Relaxed structures: R-3m PdCoO2(0001) on Fd-3m MgCu2(111)

3 cells of PdCoO2(0001) on 1 of MgCu2(111), with [1-100] along [10-1]; the film is strained by +0.6% and +0.6% in the plane and +0.0% along its normal. The learned potential PET-MAD placed the film on the substrate, for up to three pairs of terminations. DFT then relaxed up to 6 Å on each side of the interface, with the rest of the substrate held and the rest of the film rigid, and the same atoms of each slab alone.

The interface (6 Co, 12 Cu, 6 Mg, 12 O and 6 Pd atoms), relaxed in r2SCAN+rVV10:
42
Lattice="4.9071 0 0 -2.4536 4.2497 0 0 0 34.56" pbc="T T F"
Cu 2.451 0.022 6.68
Cu 1.243 2.114 6.681
Cu 3.661 2.115 6.681
Mg 2.452 4.248 7.971
Cu -0.001 2.834 8.594
Mg 2.454 1.415 9.096
Cu 0.001 1.415 10.563
Cu -1.228 3.543 10.564
Cu 1.23 3.544 10.562
Mg 2.461 1.411 12.052
Cu -2.448 4.243 12.54
Mg -0.001 2.831 13.111
Cu 1.223 0.722 14.532
Cu 3.672 0.69 14.527
Cu 2.473 2.822 14.536
Mg 0.003 2.83 16.323
Cu 2.458 1.404 16.472
Mg 4.906 0 16.776
O -0.781 1.442 17.97
O 1.609 2.852 17.973
O -0.811 4.216 17.967
Co 3.267 0.003 19.084
Co 0.829 1.425 19.085
Co -1.629 2.827 19.084
O 0.004 0.002 20.006
O 2.459 1.417 20.021
O 0.004 2.834 20.012
Pd 2.458 1.415 22.027
Pd 0.003 2.832 22.023
Pd -2.45 4.249 22.022
O 2.457 1.413 24.013
O 0.003 2.829 24.013
O -2.45 4.246 24.013
Co -0.815 1.413 24.961
Co 1.638 2.829 24.961
Co -0.815 4.246 24.961
O 0.821 1.413 25.894
O -1.633 2.83 25.894
O 0.82 4.246 25.894
Pd 3.286 0.008 27.954
Pd 0.832 1.424 27.954
Pd -1.622 2.841 27.954

The strained slab of R-3m PdCoO2(0001) alone (6 Co, 12 O and 6 Pd atoms), relaxed in r2SCAN+rVV10:
24
Lattice="4.9071 0 0 -2.4536 4.2497 0 0 0 23.04" pbc="T T F"
O -0.81 1.408 6.619
O 1.644 2.825 6.618
O -0.81 4.241 6.618
Co 0.826 1.408 7.496
Co -1.628 2.825 7.496
Co 0.826 4.241 7.496
O 2.462 1.408 8.475
O 0.008 2.825 8.475
O -2.446 4.241 8.475
Pd 2.461 1.407 10.453
Pd 0.007 2.823 10.453
Pd -2.447 4.24 10.453
O 2.46 1.405 12.451
O 0.007 2.822 12.451
O -2.447 4.239 12.451
Co -0.812 1.405 13.4
Co 1.642 2.822 13.4
Co -0.812 4.239 13.4
O 0.824 1.406 14.332
O -1.63 2.822 14.332
O 0.824 4.239 14.332
Pd 3.289 0 16.393
Pd 0.835 1.417 16.393
Pd -1.618 2.833 16.393

The interface (6 Co, 12 Cu, 6 Mg, 12 O and 6 Pd atoms), relaxed in r2SCAN+rVV10:
42
Lattice="4.9071 0 0 -2.4536 4.2497 0 0 0 35.84" pbc="T T F"
Cu 2.451 0.022 7.072
Cu 1.243 2.114 7.072
Cu 3.661 2.115 7.073
Mg 2.452 4.248 8.362
Cu -0.001 2.834 8.985
Mg 2.454 1.415 9.487
Cu 0.001 1.415 10.955
Cu -1.228 3.543 10.955
Cu 1.23 3.544 10.954
Mg 2.459 1.413 12.438
Cu -2.447 4.246 12.934
Mg 0.002 2.83 13.496
Cu 1.239 0.722 14.903
Cu 3.667 0.698 14.901
Cu 2.472 2.814 14.9
Mg 0.003 2.824 16.706
Cu 2.462 1.411 16.951
Mg 2.457 4.239 17.134
Pd 0.864 1.468 18.974
Pd 3.311 2.751 18.979
Pd 0.738 4.248 18.974
O 0.81 1.41 21.118
O -1.63 2.832 21.119
O 0.821 4.235 21.117
Co 2.454 1.409 22.065
Co 0.001 2.827 22.07
Co 2.454 4.243 22.065
O 4.088 1.408 23.021
O 1.639 2.825 23.02
O -0.818 4.245 23.021
Pd 4.089 1.409 25.01
Pd 1.635 2.825 25.01
Pd -0.819 4.242 25.01
O 4.088 1.41 26.974
O 1.635 2.827 26.974
O -0.819 4.243 26.974
Co 0.817 1.412 27.953
Co 3.27 2.828 27.953
Co 0.817 4.245 27.953
O 2.453 1.413 28.812
O -0.001 2.829 28.812
O 2.453 4.246 28.812

The strained slab of R-3m PdCoO2(0001) alone (6 Co, 12 O and 6 Pd atoms), relaxed in r2SCAN+rVV10:
24
Lattice="4.9071 0 0 -2.4536 4.2497 0 0 0 23.04" pbc="T T F"
Pd 0.82 1.411 6.646
Pd 3.273 2.828 6.646
Pd 0.82 4.245 6.647
O 0.814 1.403 8.684
O 3.268 2.82 8.683
O 0.814 4.237 8.684
Co 2.45 1.404 9.634
Co -0.004 2.82 9.634
Co 2.45 4.236 9.634
O 4.086 1.403 10.59
O 1.632 2.821 10.591
O -0.821 4.237 10.59
Pd 4.085 1.404 12.59
Pd 1.632 2.821 12.59
Pd -0.822 4.237 12.59
O 4.085 1.405 14.554
O 1.631 2.822 14.554
O -0.822 4.239 14.554
Co 0.813 1.407 15.533
Co 3.267 2.824 15.533
Co 0.813 4.24 15.533
O 2.449 1.408 16.392
O -0.004 2.824 16.392
O 2.449 4.241 16.392

The interface (6 Co, 12 Cu, 6 Mg, 12 O and 6 Pd atoms), relaxed in r2SCAN+rVV10:
42
Lattice="4.9071 0 0 -2.4536 4.2497 0 0 0 35.84" pbc="T T F"
Mg 2.45 4.249 6.872
Cu -0.001 2.834 7.288
Mg 2.452 1.415 7.803
Cu -0.002 1.418 9.281
Cu -1.229 3.538 9.28
Cu 1.224 3.542 9.282
Mg 2.453 1.416 10.798
Cu 2.453 4.249 11.27
Mg 0 2.833 11.754
Cu 1.224 0.703 13.261
Cu 3.685 0.704 13.254
Cu 2.456 2.836 13.261
Mg 0.007 2.826 14.736
Cu 2.458 1.412 15.217
Mg -2.446 4.242 15.898
Cu -1.209 2.125 17.164
Cu 1.222 2.118 17.172
Cu 0.014 4.228 17.164
Pd -2.45 4.243 18.616
Pd 2.462 1.406 19.239
Pd 0.007 2.825 19.245
O 2.462 1.414 21.291
O 0.009 2.829 21.294
O -2.445 4.246 21.251
Co -0.802 1.401 22.222
Co 1.652 2.842 22.222
Co -0.823 4.247 22.222
O 0.826 1.412 23.178
O -1.627 2.831 23.179
O 0.828 4.247 23.179
Pd 0.825 1.413 25.169
Pd -1.629 2.829 25.169
Pd 0.825 4.246 25.169
O 0.825 1.414 27.133
O -1.629 2.831 27.133
O 0.824 4.247 27.133
Co 2.46 1.416 28.112
Co 0.006 2.832 28.112
Co -2.447 4.249 28.112
O 1.642 0 28.971
O -0.811 1.417 28.971
O 1.642 2.833 28.971
